Relaxed structures from a DFT study of the aqueous oxidation of the Si-Si bond of SiH(OSiH3)2-SiH3 (a cluster model of silicon's native oxide) by HO2⁻; 3 further explicit waters, multistep oxidation

They can include metastable forms and fragments. Learned potentials proposed many of the starting structures.

The reactants' complex (17 H, 7 O and 4 Si atoms, charge -1, singlet), relaxed in B3LYP-D4 in a continuum of water:
28
pbc="F F F"
Si -2.002 1.478 -1.441
O -0.844 1.562 -0.26
Si 0.783 1.578 -0.003
O 1.384 0.067 -0.305
Si 2.066 -0.81 -1.544
Si 1.812 3.152 -1.414
O -0.612 -1.822 1.749
O 0.805 -1.564 2.008
O -0.841 -2.68 -0.72
O -1.905 0.389 2.321
O -1.227 -3.756 3.412
H -2.09 0.086 -1.943
H -3.288 1.887 -0.837
H -1.635 2.388 -2.552
H 0.976 1.83 1.439
H 1.085 -0.979 -2.639
H 3.245 -0.067 -2.05
H 2.477 -2.115 -0.991
H 1.182 4.485 -1.23
H 3.261 3.248 -1.101
H 1.652 2.732 -2.831
H 1.069 -1.031 1.232
H -1.108 -1.916 -1.25
H -0.746 -2.326 0.221
H -1.402 -0.462 2.108
H -1.701 0.971 1.572
H -1.407 -3.327 4.262
H -0.985 -2.999 2.788

The products' complex (17 H, 7 O and 4 Si atoms, charge -1, singlet), relaxed in B3LYP-D4 in a continuum of water:
28
pbc="F F F"
Si -1.503 2.355 -0.135
O 0.116 2.239 0.124
Si 1.362 1.161 0.259
O 1.318 0.601 1.816
Si 0.776 0.969 3.323
Si -0.882 -2.124 1.318
O 1.243 -0.042 -0.775
O -0.453 -1.866 -0.251
O -2.174 -1.419 -2.332
O 3.316 -1.227 -1.954
O -0.132 0.431 -3.089
H -2.128 1.011 -0.183
H -1.753 3.061 -1.414
H -2.108 3.134 0.973
H 2.601 1.95 0.104
H 0.7 -0.282 4.112
H 1.715 1.909 3.986
H -0.567 1.597 3.257
H -1.914 -3.19 1.313
H 0.276 -2.569 2.136
H -1.454 -0.904 1.945
H -1.602 -1.657 -1.562
H -2.199 -2.218 -2.881
H -0.892 -0.173 -2.957
H 2.547 -0.77 -1.509
H 3.137 -1.138 -2.902
H 0.25 -1.138 -0.456
H 0.404 0.3 -2.267

An intermediate (17 H, 7 O and 4 Si atoms, charge -1, singlet), relaxed in B3LYP-D4 in a continuum of water:
28
pbc="F F F"
Si 1.135 3.083 -2.31
O 0.994 1.72 -1.437
Si 0.011 1.099 -0.082
O -0.495 -0.242 -1.007
Si -0.105 -0.584 -2.578
Si 2.039 0.926 1.121
O -2.256 0.507 1.417
O -0.792 0.5 1.439
O -2.403 -1.887 0.118
O -0.304 -1.436 3.243
O -1.118 -3.626 1.857
H -0.178 3.761 -2.498
H 1.689 2.76 -3.652
H 2.055 4.057 -1.658
H -0.936 2.25 -0.139
H -0.839 -1.836 -2.896
H -0.556 0.463 -3.526
H 1.343 -0.84 -2.765
H 2.018 0.36 2.501
H 2.661 2.28 1.238
H 3.007 0.096 0.345
H -0.737 -2.885 2.396
H -2.457 -0.385 1.028
H -1.96 -2.558 0.69
H 0.63 -1.389 3.498
H -0.423 -0.71 2.573
H -1.668 -1.434 -0.354
H -0.355 -4.051 1.436
